Relaxed point defects in Bi2OSe2 (P4/nmm)

Each is one defect in a periodic cell, named by the atoms that it adds and removes. Nearby atoms may have rearranged, and its site needn't be the most stable one. Unless it was free, the lattice is the bulk crystal's, which may come from another functional.

One O vacancy (Bi32O15Se32, charge +2), loosely relaxed in r2SCAN+rVV10:
79
Lattice="8.0802 8.0802 0 -8.0802 8.0802 0 0 0 14.621" pbc="T T T"
O -1.011 5.049 0.005
O -0.981 9.088 0.038
O 3.029 9.09 0.001
O 7.039 9.091 0.037
O -1.013 13.13 0.005
Bi 1.02 5.041 1.196
Bi -3.042 5.068 1.194
Bi 1.066 9.091 1.245
Bi 4.992 9.086 1.244
Bi -3.04 13.107 1.196
Bi 1.02 13.147 1.196
Bi 0.742 1.02 1.4
Bi -2.764 9.085 1.401
Se -5.055 7.107 2.608
Se -5.061 11.07 2.609
Se -0.988 2.995 2.699
Se -1.048 7.099 2.704
Se 3.019 7.064 2.672
Se 7.095 7.104 2.696
Se -1.05 11.078 2.703
Se 3.023 11.111 2.671
Bi 3.036 3.038 5.25
Bi -5.044 7.058 5.247
Bi 3.034 7.075 5.324
Bi 3.034 11.103 5.322
Bi -0.984 3.012 5.392
Bi -1.021 7.084 5.396
Bi -1.021 11.092 5.394
Bi -0.985 15.164 5.386
Se -3.044 5.045 5.837
Se 1 5.053 5.841
Se 5.037 5.054 5.838
Se 1.001 13.127 5.838
Se -7.062 9.089 5.873
Se -3.055 9.087 5.87
Se 0.998 9.089 5.87
Se 5.042 9.09 5.867
Se 3.046 7.076 8.748
Se 3.046 11.108 8.749
Se -0.994 3.025 8.769
Se -5.034 7.086 8.751
Se -0.992 7.075 8.773
Se -5.035 11.097 8.75
Se -0.995 11.108 8.774
Se -0.992 15.158 8.769
Bi 1.028 5.04 9.217
Bi 5.036 5.041 9.226
Bi -3.043 5.065 9.225
Bi 1.026 13.145 9.216
Bi 1.018 9.089 9.295
Bi 5.045 9.09 9.294
Bi 1.007 1.009 9.373
Bi -3.022 9.09 9.374
Se 1.046 5.026 11.911
Se -3.05 5.075 11.915
Se 1.01 9.089 11.947
Se 5.066 9.091 11.945
Se -3.052 13.104 11.918
Se 1.045 13.154 11.91
Se -7.024 9.094 12.016
Se -3.069 9.085 12.017
Bi 3.01 3.299 13.224
Bi -5.067 6.799 13.222
Bi -1.007 3.023 13.419
Bi -1.036 7.078 13.418
Bi 3.026 7.128 13.367
Bi 3.021 11.05 13.368
Bi -1.04 11.099 13.419
Bi -1 15.155 13.419
O 1.018 3.029 14.608
O 3.028 5.082 14.593
O -7.064 7.063 14.605
O -3.039 7.069 14.612
O 1.019 7.079 14.611
O 5.036 7.08 14.611
O -3.037 11.108 14.613
O 1.018 11.099 14.611
O 5.038 11.1 14.61
O 3.03 13.096 14.592

One Se vacancy (Bi32O16Se31, charge +2), loosely relaxed in r2SCAN+rVV10:
79
Lattice="8.0802 8.0802 0 -8.0802 8.0802 0 0 0 14.621" pbc="T T T"
O -3.023 3.04 0.007
O -1.023 5.034 0.019
O 3.043 5.032 0.018
O -5.036 5.061 0.018
O -3.041 7.052 0.006
O 1.011 7.055 0.001
O 5.056 7.051 0.007
O -1.015 9.087 0.011
O 3.036 9.087 0.008
O -3.041 11.119 0.007
O 1.012 11.116 -0.001
O -1.024 13.139 0.019
Bi 1.01 5.057 1.237
Bi -7.069 9.087 1.152
Bi -3.027 9.088 1.233
Bi 1.013 9.089 1.228
Bi 5.051 9.088 1.23
Bi 1.011 13.125 1.234
Bi -3.029 5.047 1.287
Bi -3.029 13.126 1.287
Se -1.031 3.034 2.677
Se 3.04 3.04 2.672
Se -5.042 7.055 2.675
Se -1.015 7.059 2.675
Se 3.019 7.061 2.676
Se 7.048 7.053 2.674
Se -1.014 11.11 2.672
Se 3.018 11.106 2.675
Bi -1.072 3.077 5.302
Bi -4.988 7.012 5.302
Bi -0.987 7.069 5.332
Bi 3.01 7.069 5.331
Bi -0.985 11.096 5.331
Bi 3.009 11.097 5.33
Bi -4.987 11.156 5.297
Bi -1.07 15.088 5.303
Se 1.001 1.005 5.69
Se -3.038 5.042 5.917
Se 1.004 5.028 5.865
Se 5.042 5.043 5.918
Se -3.036 9.084 5.871
Se 1.002 9.082 5.884
Se 5.042 9.083 5.869
Se 1.005 13.142 5.865
Bi 1.002 1.004 8.443
Se -0.976 2.997 8.83
Se -5.058 7.1 8.845
Se -0.989 7.063 8.763
Se 3.043 7.06 8.766
Se -5.061 11.075 8.842
Se -0.988 11.111 8.765
Se 3.042 11.114 8.768
Se -0.974 15.18 8.832
Bi -3.03 5.054 9.275
Bi 1.007 5.064 9.321
Bi -2.993 9.087 9.322
Bi 1.008 9.087 9.307
Bi 5.025 9.087 9.32
Bi -3.028 13.126 9.276
Bi 1.007 13.116 9.32
Se -3.017 5.051 11.939
Se -3.021 13.125 11.94
Se 1.015 5.044 11.956
Se -3.02 9.088 11.956
Se 1.018 9.086 11.965
Se 5.059 9.087 11.954
Se 1.014 13.132 11.958
Bi -1.079 3.094 13.446
Bi 3.091 3.093 13.449
Bi -4.986 6.998 13.447
Bi 6.999 6.998 13.445
Bi -1.003 7.079 13.391
Bi 3.014 7.077 13.392
Bi -1.003 11.092 13.391
Bi 3.013 11.094 13.392
O -1.001 1.007 14.601
O 1.01 3.003 14.58
O -7.071 7.085 14.582
O -5.061 9.087 14.6

One Bi vacancy (Bi31O16Se32, charge -3), loosely relaxed in r2SCAN+rVV10:
79
Lattice="8.0802 8.0802 0 -8.0802 8.0802 0 0 0 14.621" pbc="T T T"
O 1.009 3.046 0.032
O -1 5.072 0.005
O 3.022 5.074 0.005
O -5.04 9.092 0.044
O 7.06 9.091 0.043
O -1 13.109 0.004
O 3.021 13.108 0.005
O 1.008 15.136 0.032
Bi -3.028 5.05 1.161
Bi 1.013 5.057 1.205
Bi -3.019 9.091 1.204
Bi 1.013 9.091 1.176
Bi 5.047 9.09 1.205
Bi -3.027 13.131 1.161
Bi 1.013 13.124 1.204
Bi 1.01 1.01 1.263
Se -1.009 3.02 2.719
Se 3.008 3.019 2.715
Se -5.073 7.08 2.716
Se -1.015 7.079 2.715
Se 3.02 7.08 2.716
Se 7.073 7.081 2.72
Se -1.016 11.103 2.714
Se 3.019 11.102 2.715
Bi -0.98 3.025 5.388
Bi 3.007 3.023 5.38
Bi -5.072 7.081 5.383
Bi -1.008 7.07 5.357
Bi 3.037 7.074 5.357
Bi -1.01 11.115 5.353
Bi 3.038 11.114 5.357
Bi -0.979 15.163 5.387
Se -3.036 5.054 5.823
Se 5.044 5.055 5.824
Se 1.007 5.071 5.856
Se -3.042 9.095 5.852
Se 1.004 9.097 5.861
Se 5.056 9.095 5.852
Se 1.004 13.115 5.857
Se 1.01 1.014 5.965
Se -0.945 3.01 8.731
Se 2.983 3.013 8.728
Se -5.098 7.091 8.729
Se -0.943 15.181 8.729
Se -1.007 7.094 8.79
Se 3.051 7.093 8.786
Se -1.014 11.09 8.79
Se 3.048 11.097 8.792
Bi -3.024 5.055 9.21
Bi 5.054 5.057 9.212
Bi 1.008 4.925 9.28
Bi -3.195 9.089 9.283
Bi 1.013 9.091 9.3
Bi 5.212 9.094 9.281
Bi 1.009 13.265 9.278
Se 1.018 5.005 11.947
Se -3.017 5.051 11.914
Se 1.023 9.093 11.943
Se 5.117 9.093 11.949
Se -3.014 13.139 11.914
Se 1.021 13.179 11.944
Se -7.062 9.091 11.954
Se -3.08 9.09 11.95
Bi -0.918 2.933 13.316
Bi 2.929 2.93 13.314
Bi -5.153 7.174 13.314
Bi 7.162 7.168 13.315
Bi -1.043 7.039 13.387
Bi 3.057 7.039 13.388
Bi -1.043 11.142 13.386
Bi 3.057 11.143 13.388
O -3.015 7.08 14.61
O 1.01 7.073 14.603
O 5.036 7.079 14.61
O -1.01 9.091 14.618
O 3.033 9.092 14.619
O -3.015 11.102 14.61
O 1.009 11.109 14.602
O 5.037 11.103 14.609

One Bi vacancy (Bi31O16Se32, charge -2, atomic moments summing to 0.7 μB), loosely relaxed in r2SCAN+rVV10:
79
Lattice="8.0802 8.0802 0 -8.0802 8.0802 0 0 0 14.621" pbc="T T T"
O 1.009 3.045 0.03
O -5.04 9.092 0.041
O 7.059 9.091 0.042
O 1.008 15.137 0.029
Bi -3.029 5.052 1.159
Bi 1.013 5.061 1.203
Bi -3.015 9.091 1.205
Bi 1.012 9.091 1.186
Bi 5.042 9.091 1.206
Bi -3.028 13.131 1.159
Bi 1.013 13.12 1.203
Bi 1.01 1.011 1.264
Se -1.009 3.022 2.698
Se 3.011 3.022 2.696
Se -5.071 7.079 2.696
Se -1.013 7.077 2.7
Se 3.017 7.08 2.701
Se 7.076 7.081 2.698
Se -1.016 11.104 2.702
Se 3.016 11.102 2.701
Bi -5.054 7.08 5.347
Bi -1.02 7.072 5.336
Bi 3.05 7.074 5.334
Bi -5.054 11.104 5.348
Bi -1.021 11.113 5.338
Bi 3.05 11.112 5.336
Bi -0.995 3.023 5.354
Bi -0.994 15.162 5.351
Se -3.039 5.053 5.845
Se 5.041 5.056 5.845
Se 1.004 5.067 5.865
Se -3.048 9.093 5.861
Se 1.004 9.094 5.863
Se 5.052 9.094 5.863
Se 1.004 13.12 5.867
Se 1.007 1.01 5.959
Se -0.964 3.008 8.761
Se 3.004 3.016 8.762
Se -5.075 7.09 8.764
Se -1.016 7.085 8.792
Se 3.06 7.084 8.786
Se -1.018 11.102 8.788
Se 3.059 11.108 8.787
Se -0.961 15.182 8.759
Bi -3.019 5.051 9.235
Bi -3.019 13.131 9.234
Bi 1.007 4.949 9.301
Bi -3.132 9.096 9.304
Bi 1.009 9.097 9.321
Bi 5.161 9.097 9.303
Bi 1.006 13.233 9.299
Se 1.018 5.009 11.946
Se -3.019 5.052 11.901
Se 1.023 9.094 11.946
Se -3.018 13.137 11.9
Se 1.022 13.175 11.943
Se -7.06 9.092 11.951
Se -3.066 9.09 11.955
Se 5.102 9.093 11.953
Bi -0.919 2.93 13.327
Bi 2.926 2.925 13.323
Bi -5.156 7.179 13.324
Bi 7.161 7.171 13.326
Bi -1.04 7.046 13.395
Bi 3.052 7.046 13.397
Bi -1.039 11.136 13.395
Bi 3.053 11.137 13.396
O -1.001 5.071 14.618
O 3.022 5.073 14.619
O -3.017 7.081 14.606
O 1.009 7.075 14.602
O 5.038 7.08 14.605
O -1.008 9.092 14.617
O 3.031 9.092 14.618
O -3.017 11.102 14.606
O 1.009 11.107 14.602
O 5.039 11.103 14.605
O -1.001 13.111 14.618
O 3.022 13.11 14.619

One interstitial O atom (Bi32O17Se32, charge -2), loosely relaxed in r2SCAN+rVV10:
81
Lattice="8.0802 8.0802 0 -8.0802 8.0802 0 0 0 14.621" pbc="T T T"
O 1.007 2.949 0.031
O -5.004 8.983 0.034
O 7.028 8.98 0.029
O 1.007 14.984 0.011
Bi -2.995 4.898 1.203
Bi 1.012 4.881 1.224
Bi -3.01 8.957 1.203
Bi 1.014 8.96 1.192
Bi 5.036 8.956 1.202
Bi -3.057 12.982 1.201
Bi 1.008 12.962 1.197
Bi -7.066 8.769 1.524
Se -4.859 6.867 2.473
Se -1.196 14.943 2.471
Se -0.973 2.904 2.741
Se -0.99 7.018 2.666
Se 3.003 7.022 2.666
Se -5.099 10.991 2.732
Se -1.034 11.058 2.674
Se 3.043 11.059 2.674
O -7.067 8.263 3.9
Bi -5.356 7.465 5.009
Bi 7.387 7.47 5.014
Bi -1.073 7.216 5.307
Bi 3.091 7.215 5.302
Bi -1.039 11.289 5.324
Bi 3.058 11.292 5.319
Bi -1.035 3.242 5.423
Bi 3.049 3.239 5.412
Se -3.123 5.3 5.843
Se 5.116 5.299 5.831
Se -3.062 9.297 5.838
Se 1 9.258 5.815
Se 5.056 9.294 5.842
Se 1.001 13.359 5.804
Se 0.999 5.293 5.868
Se 0.994 1.485 6.49
Se -5.085 7.223 8.728
Se 7.109 7.212 8.721
Se -1.061 3.194 8.837
Se 3.084 3.18 8.831
Se -1.014 7.171 8.75
Se 3.056 7.167 8.751
Se -0.986 11.213 8.752
Se 3.027 11.215 8.752
Bi 1.006 9.153 9.25
Bi -3.056 5.132 9.288
Bi 1.004 5.119 9.271
Bi 5.083 5.12 9.287
Bi -3.036 9.158 9.267
Bi 5.068 9.155 9.267
Bi 1.007 13.21 9.271
Bi 1 1.092 9.389
Se -3.037 5.004 11.924
Se 1.015 4.979 11.906
Se -3.038 9.017 11.904
Se 1.019 9.037 11.886
Se 5.068 9.014 11.906
Se -3.016 13.077 11.923
Se 1.015 13.088 11.906
Se -7.063 8.973 12.075
Bi -0.952 2.841 13.445
Bi -1 6.935 13.38
Bi 3.015 6.933 13.38
Bi -5.055 6.961 13.433
Bi -5.11 10.922 13.449
Bi -1.036 10.998 13.368
Bi 3.052 11 13.372
Bi -1.003 15.046 13.427
O -0.968 4.953 14.607
O 2.992 4.952 14.605
O -2.977 6.964 14.582
O 1.012 6.99 14.6
O 5.001 6.961 14.581
O -0.993 9.005 14.588
O 3.02 9.006 14.589
O -3.031 10.996 14.585
O 1.01 11.023 14.563
O 5.055 10.996 14.586
O -1.032 12.999 14.603
O 3.057 12.998 14.604

One interstitial Se atom (Bi32O16Se33, charge -2), loosely relaxed in r2SCAN+rVV10:
81
Lattice="8.0802 8.0802 0 -8.0802 8.0802 0 0 0 14.621" pbc="T T T"
O -1.012 5.052 0.004
O -5.054 9.091 0.009
O 3.028 9.091 0.004
O -1.012 13.13 0.004
O -0.975 9.091 0.051
O 7.03 9.092 0.052
Bi 1.007 5.044 1.213
Bi 5.032 5.039 1.212
Bi -3.049 5.064 1.212
Bi -7.056 9.091 1.225
Bi -3.052 9.091 1.23
Bi 1.004 9.091 1.217
Bi 5.041 9.092 1.215
Bi 1.007 13.139 1.214
Se 3.037 3.098 2.522
Se -5.045 7.004 2.524
Se -1.089 3.127 2.667
Se -0.937 6.975 2.655
Se 3.02 7.042 2.707
Se 3.024 11.137 2.709
Se -0.934 11.206 2.657
Se -1.091 15.059 2.664
Se 0.946 1.009 4.536
Se -2.953 9.092 4.534
Bi -5.057 7.131 5.226
Bi -5.058 11.054 5.224
Bi -0.988 3.026 5.302
Bi -1.024 7.079 5.293
Bi 3.029 7.055 5.339
Bi -1.022 11.105 5.295
Bi 3.029 11.13 5.341
Bi -0.988 15.156 5.299
Se 1.002 9.091 5.829
Se 5.056 9.092 5.826
Se 1.024 5.023 5.914
Se -3.043 5.078 5.899
Se -3.043 13.102 5.897
Se 1.026 13.163 5.916
Se -4.993 9.094 7.304
Se -0.977 3.025 8.712
Se -1.046 7.085 8.696
Se -1.046 11.095 8.695
Se -0.975 15.161 8.715
Se 3.034 7.068 8.792
Se 3.032 11.114 8.791
Bi 1.027 5.046 9.328
Bi -3.03 5.053 9.304
Bi 0.993 9.091 9.273
Bi 5.089 9.093 9.276
Bi -3.028 13.126 9.304
Bi 1.026 13.132 9.327
Bi -6.956 9.091 9.397
Bi -3.076 9.089 9.415
Se 3.02 3.094 10.091
Se -5.065 7.003 10.086
Se -2.938 4.982 11.944
Se 0.984 9.09 11.906
Se 5.082 9.092 11.909
Se -2.935 13.204 11.944
Se 0.916 5.131 11.967
Se 0.916 13.05 11.965
Se 0.937 1.008 12.104
Se -2.976 9.091 12.113
Bi -1.008 3.018 13.41
Bi -5.059 7.094 13.397
Bi -1.025 7.076 13.411
Bi 3.025 7.066 13.404
Bi 7.073 7.085 13.411
Bi -5.059 11.088 13.397
Bi -1.025 11.107 13.411
Bi 3.025 11.117 13.404
O 0.998 3.036 14.617
O 3.03 5.091 14.584
O -3.032 7.061 14.618
O 1.029 7.095 14.614
O 5.019 7.098 14.614
O -3.031 11.121 14.618
O 1.029 11.087 14.614
O 5.02 11.085 14.614
O 3.031 13.091 14.585
O 0.998 15.146 14.618

One interstitial Se atom (Bi32O16Se33, charge -1, atomic moments summing to 0.7 μB), relaxed in r2SCAN+rVV10:
81
Lattice="8.0802 8.0802 0 -8.0802 8.0802 0 0 0 14.621" pbc="T T T"
O 1.024 3.04 -0.001
O -0.99 5.057 0.006
O 5.038 7.094 0.003
O -0.975 9.091 0.027
O 3.043 9.092 0.009
O 5.037 11.089 0.002
O -0.99 13.125 0.006
O 7.053 9.092 0.063
Bi -3.028 5.064 1.208
Bi 1.021 5.055 1.216
Bi -7.046 9.091 1.187
Bi -3.023 9.092 1.226
Bi 1.016 9.091 1.211
Bi 5.052 9.092 1.228
Bi -3.027 13.119 1.209
Bi 1.022 13.128 1.215
Se 3.072 3.092 2.543
Se -5.007 7.012 2.536
Se -1.048 3.106 2.675
Se -0.919 6.988 2.664
Se 3.05 7.051 2.708
Se 3.05 11.134 2.705
Se -0.92 11.193 2.662
Se -1.041 15.076 2.675
Se 0.985 1.011 4.651
Se -2.895 9.091 4.746
Bi -4.924 7.042 5.204
Bi -4.923 11.139 5.21
Bi -0.944 3.025 5.307
Bi -0.933 7.058 5.309
Bi 3.086 7.069 5.342
Bi -0.935 11.126 5.307
Bi 3.089 11.114 5.339
Bi -0.943 15.156 5.308
Se 1.08 5.006 5.902
Se -2.988 5.064 5.924
Se 1.043 9.095 5.851
Se 5.094 9.091 5.851
Se -2.99 13.122 5.925
Se 1.082 13.173 5.897
Se -5.544 9.086 7.18
Se -1.042 3.03 8.73
Se -1.113 7.096 8.691
Se 7.04 7.067 8.727
Se -1.112 11.084 8.688
Se 2.982 7.068 8.789
Se 2.984 11.11 8.788
Bi 4.975 5.04 9.344
Bi -3.108 5.061 9.344
Bi 0.935 5.074 9.294
Bi -3.258 9.091 9.287
Bi 0.905 9.09 9.29
Bi 4.983 9.09 9.284
Bi 0.936 13.107 9.292
Bi 0.878 1.011 9.499
Se 2.956 3.087 9.984
Se -5.128 7.018 9.983
Se 0.925 5.115 11.945
Se 0.989 9.09 11.92
Se 5.083 9.092 11.919
Se 0.922 13.064 11.942
Se -2.951 4.988 11.972
Se -2.95 9.092 11.957
Se -2.948 13.196 11.973
Se 0.944 1.011 12.174
Bi -0.992 3.027 13.417
Bi -5.021 7.079 13.388
Bi -0.989 7.074 13.395
Bi 3.051 7.069 13.402
Bi -5.021 11.105 13.388
Bi -0.99 11.108 13.395
Bi 3.05 11.113 13.401
Bi -0.992 15.155 13.416
O 3.053 5.082 14.591
O -7.056 7.063 14.619
O -3.016 7.077 14.602
O 1.039 7.088 14.61
O -5.01 9.092 14.618
O -3.016 11.107 14.603
O 1.039 11.094 14.609
O 3.053 13.101 14.588

One interstitial Bi atom (Bi33O16Se32, charge +5), relaxed in r2SCAN+rVV10:
81
Lattice="8.0802 8.0802 0 -8.0802 8.0802 0 0 0 14.621" pbc="T T T"
O -5.052 9.094 0.018
Bi 0.841 0.997 0.987
Bi -2.874 9.077 0.986
Bi -2.951 13.133 1.047
Bi -3.008 5.027 1.101
Bi 0.917 5.053 1.053
Bi 0.999 9.12 1.101
Bi 5.048 9.121 1.1
Bi 0.975 13.108 1.102
Se -1.018 3.054 2.603
Se -1.033 7.036 2.583
Se -1.024 11.139 2.6
Se 3.013 11.102 2.603
Se -1.023 15.122 2.585
Se 3.022 6.553 3.001
Se -5.065 6.661 3.049
Se 3.025 4.139 3.15
Bi -5.06 9.219 3.492
Bi -0.969 3.009 5.215
Bi -1.062 7.082 5.184
Bi 3.031 11.026 5.221
Bi -1.044 11.091 5.212
Bi -0.956 15.163 5.183
Se -6.923 9.09 5.605
Se -3.177 9.095 5.596
Bi 3.033 7.12 5.75
Se 0.931 9.081 5.751
Se 5.121 9.08 5.761
Se -2.977 4.926 5.944
Se 0.957 13.01 5.948
Bi -5.044 6.74 5.989
Bi 3.036 3.382 6.11
Se 0.915 5.148 6.13
Se 5.141 5.154 6.136
Se -0.957 2.99 8.675
Se -1.044 7.085 8.688
Se -1.041 11.079 8.679
Se 3.039 11.091 8.69
Se -0.95 15.171 8.686
Se -5.032 7.005 8.903
Se 3.037 7.062 8.858
Se 3.049 3.093 8.964
Bi 0.994 9.107 9.233
Bi 5.057 9.108 9.233
Bi 0.952 0.991 9.315
Bi -2.989 4.968 9.28
Bi 0.916 5.098 9.343
Bi -2.963 9.071 9.315
Bi 0.972 13.055 9.283
Bi -2.934 13.185 9.342
Se 0.982 1.01 11.914
Se -3.032 5.034 11.92
Se -3 9.093 11.912
Se 1.005 9.102 11.876
Se 5.055 9.104 11.876
Se 1.015 13.119 11.922
Se 0.987 5.035 11.967
Se -3.004 13.118 11.969
Bi -1.074 3.056 13.199
Bi -0.973 7.037 13.218
Bi 7.017 7.041 13.217
Bi -0.962 11.139 13.2
Bi 3.021 7.063 13.338
Bi 3.021 11.109 13.297
Bi -5.06 7.083 13.363
Bi -5.059 11.099 13.372
O 0.982 2.99 14.539
O -1.055 5.042 14.498
O -7.094 7.103 14.536
O -3.02 7.099 14.537
O 0.997 7.082 14.529
O 5.045 7.087 14.528
O -0.973 9.091 14.519
O 7.022 9.092 14.52
O -3.016 11.071 14.537
O 1.003 11.08 14.539
O 5.042 11.079 14.538
O -0.971 13.122 14.496
O 3.023 5.035 14.571
O -5.057 5.076 14.559
O 3.022 9.056 14.581

One interstitial Bi atom (Bi33O16Se32, charge +3), loosely relaxed in r2SCAN+rVV10:
81
Lattice="8.0802 8.0802 0 -8.0802 8.0802 0 0 0 14.621" pbc="T T T"
Bi -7.059 9.098 0.511
Bi -3.025 5.044 1.146
Bi -3.029 13.121 1.147
Bi 1.016 5.053 1.159
Bi -3.013 9.085 1.165
Bi 5.042 9.085 1.165
Bi 1.015 13.111 1.164
Bi 1.014 9.083 1.259
Se -1.009 7.069 2.645
Se 3.01 7.069 2.648
Se 3.009 11.088 2.65
Se -1.011 11.091 2.65
Se -1.023 3.006 2.868
Se 7.048 7.047 2.904
Se -5.061 7.052 2.889
Se -5.07 11.085 2.853
Bi -7.1 9.022 3.441
Bi -0.978 7.074 5.276
Bi 3 7.074 5.278
Bi -0.979 11.075 5.28
Bi 3.001 11.074 5.281
Bi -1.076 3.079 5.588
Bi -4.974 6.992 5.614
Bi -4.985 11.153 5.562
Bi -1.087 15.066 5.638
Se -3.033 5.034 5.94
Se 1.003 5.04 5.891
Se -3.012 9.079 5.909
Se 1.003 9.075 5.872
Se 5.018 9.078 5.909
Se -3.043 13.111 5.944
Se 1.004 13.109 5.911
Se -7.076 9.071 6.275
Se -0.998 7.058 8.725
Se 3.033 7.054 8.727
Se -0.995 11.099 8.728
Se 3.03 11.101 8.73
Se -1.003 3.011 8.84
Se -5.043 7.066 8.861
Se -5.046 11.092 8.856
Se -1.006 15.146 8.854
Bi -3.028 5.038 9.261
Bi 1.008 5.078 9.269
Bi -2.982 9.083 9.277
Bi 1.007 9.08 9.289
Bi 4.997 9.082 9.278
Bi -3.035 13.117 9.264
Bi 1.009 13.082 9.281
Bi -7.069 9.082 9.424
Se -3.021 5.041 11.92
Se 1.018 5.08 11.916
Se -2.98 9.089 11.922
Se 5.019 9.083 11.924
Se -3.018 13.122 11.923
Se 1.014 13.085 11.924
Se -7.047 9.085 12.036
Se 1.015 9.085 11.952
Bi -4.941 11.208 13.248
Bi -1.117 3.124 13.255
Bi -4.955 6.963 13.264
Bi -1.105 15.05 13.272
Bi -0.986 7.089 13.36
Bi 3.004 7.091 13.361
Bi -0.981 11.077 13.358
Bi 2.999 11.075 13.359
O 1.011 3.117 14.448
O -4.949 9.082 14.465
O 6.987 9.08 14.475
O 1.013 15.058 14.46
O -3.025 3.042 14.593
O -1.032 5.032 14.6
O 3.056 5.035 14.602
O -5.029 5.052 14.608
O -3.038 7.037 14.595
O 1.01 7.044 14.6
O 5.057 7.042 14.595
O -1.019 9.083 14.614
O 3.039 9.083 14.615
O -3.034 11.128 14.593
O 1.011 11.119 14.604
O -1.026 13.136 14.608

One interstitial Bi atom (Bi33O16Se32, charge +4, atomic moments summing to 0.7 μB), relaxed in r2SCAN+rVV10:
81
Lattice="8.0802 8.0802 0 -8.0802 8.0802 0 0 0 14.621" pbc="T T T"
O -5.048 9.062 0.035
Bi 0.84 0.946 1
Bi -2.865 9.027 1.006
Bi -3.012 4.977 1.125
Bi 0.951 5.015 1.1
Bi 1.041 9.047 1.142
Bi 5.016 9.046 1.139
Bi -2.977 13.099 1.097
Bi 0.989 13.061 1.126
Se -1.023 3.033 2.609
Se -1.02 7.023 2.609
Se -1.018 11.118 2.608
Se 3.023 11.076 2.612
Se -1.025 15.109 2.608
Se 3.023 6.992 2.72
Se -5.055 6.587 3.026
Se 3.023 3.946 3.157
Bi -5.071 9.278 3.454
Bi -0.953 3.06 5.22
Bi -1.07 7.139 5.217
Bi 7.135 7.137 5.214
Bi -1.062 11.136 5.221
Bi 3.028 11.056 5.238
Bi 3.03 7.192 5.38
Se -6.919 9.157 5.598
Se -3.205 9.157 5.596
Se 0.925 9.134 5.796
Se 5.104 9.132 5.81
Bi -5.05 6.762 5.88
Se -2.979 4.963 5.973
Se 0.935 13.055 5.957
Bi 3.034 3.452 6.073
Se 0.907 5.22 6.063
Se 5.128 5.235 6.085
Se -0.967 3.036 8.694
Se -1.06 7.123 8.696
Se 7.125 7.127 8.693
Se -1.049 11.119 8.701
Se 3.032 11.123 8.708
Se 3.03 7.102 8.76
Se -5.045 7.051 8.861
Se 3.038 3.133 8.964
Bi 1.01 9.108 9.236
Bi 5.043 9.108 9.237
Bi 0.96 1.018 9.322
Bi -3.003 5.008 9.289
Bi 0.937 5.139 9.33
Bi 5.122 5.141 9.332
Bi -2.981 9.096 9.324
Bi 0.979 13.089 9.288
Se -3.027 5.021 11.931
Se -7.086 9.065 11.922
Se -2.998 9.058 11.923
Se 1.015 9.062 11.884
Se 5.054 9.062 11.885
Se 1.019 13.101 11.929
Se 0.996 5.016 11.959
Se -3.004 13.095 11.963
Bi -1.078 3.011 13.245
Bi -0.965 6.987 13.246
Bi -1.066 15.068 13.241
Bi 3.023 7.012 13.33
Bi -0.954 11.093 13.25
Bi 3.024 11.063 13.313
Bi -5.053 7.032 13.37
Bi -5.054 11.048 13.392
O -1.033 5.012 14.525
O 1.005 7.047 14.542
O 5.051 7.05 14.539
O -0.975 9.059 14.536
O 7.033 9.057 14.53
O 1.015 11.057 14.548
O 5.041 11.056 14.546
O -0.984 13.093 14.525
O 0.992 2.963 14.566
O 3.028 4.995 14.587
O -3.016 7.062 14.554
O 3.027 9.038 14.569
O -3.016 11.045 14.568
O 3.028 13.121 14.574
O 0.993 15.143 14.551

One interstitial Bi atom (Bi33O16Se32, charge +2, atomic moments summing to 0.8 μB), loosely relaxed in r2SCAN+rVV10:
81
Lattice="8.0802 8.0802 0 -8.0802 8.0802 0 0 0 14.621" pbc="T T T"
Bi -7.067 9.083 0.37
Bi -3.029 5.042 1.174
Bi 1.013 5.05 1.176
Bi -3.022 9.082 1.183
Bi 5.039 9.082 1.177
Bi -3.031 13.121 1.174
Bi 1.013 13.115 1.176
Bi 1.01 9.082 1.26
Se -1.011 7.078 2.662
Se 3.004 7.075 2.66
Se -1.012 11.087 2.662
Se 3.002 11.084 2.661
Se -1.052 3.039 2.848
Se 3.009 3.013 2.848
Se 7.022 7.036 2.854
Se -5.065 7.062 2.856
Bi 0.959 0.988 3.318
Bi -0.984 7.069 5.288
Bi 3.016 7.077 5.287
Bi -0.984 11.085 5.289
Bi 3.016 11.077 5.289
Bi -1.042 3.057 5.572
Bi -4.996 7.016 5.573
Bi -4.996 11.138 5.564
Bi -1.043 15.097 5.578
Se -3.009 5.021 5.928
Se 1.029 5.046 5.884
Se -2.998 9.077 5.896
Se 1.014 9.076 5.866
Se 5.052 9.077 5.903
Se -3.01 13.133 5.929
Se 1.027 13.108 5.886
Se -6.984 9.079 6.362
Se -0.997 7.06 8.735
Se 3.034 7.053 8.734
Se -0.996 11.092 8.732
Se 3.033 11.096 8.733
Se -1.005 3.016 8.846
Se -1.004 15.14 8.85
Se -5.039 7.058 8.868
Se -5.038 11.1 8.863
Bi -3.045 5.042 9.255
Bi 1.001 5.069 9.273
Bi -3.001 9.08 9.276
Bi 0.997 9.078 9.296
Bi 4.998 9.078 9.273
Bi -3.044 13.111 9.256
Bi 1.001 13.085 9.275
Bi 0.98 1 9.393
Se -3.021 5.04 11.919
Se 1.014 5.079 11.913
Se -2.979 9.084 11.917
Se 1.012 9.083 11.95
Se 5.016 9.076 11.914
Se -3.025 13.113 11.92
Se 1.013 13.081 11.914
Se -7.033 9.084 12.056
Bi -1.123 3.132 13.283
Bi -4.941 6.955 13.28
Bi -4.941 11.21 13.278
Bi -1.123 15.034 13.287
Bi -0.991 7.088 13.375
Bi 3 7.085 13.373
Bi -0.99 11.076 13.375
Bi 3 11.078 13.373
O 1.004 3.198 14.466
O -4.87 9.078 14.478
O 6.897 9.077 14.48
O 1.006 14.967 14.466
O -3.038 3.053 14.604
O -5.02 5.036 14.618
O -1.047 5.042 14.615
O 3.06 5.047 14.618
O -3.025 7.025 14.609
O 1.007 7.045 14.604
O 5.04 7.027 14.604
O -1.021 9.082 14.617
O 3.034 9.081 14.615
O -3.026 11.136 14.609
O 1.008 11.117 14.605
O -1.047 13.121 14.616
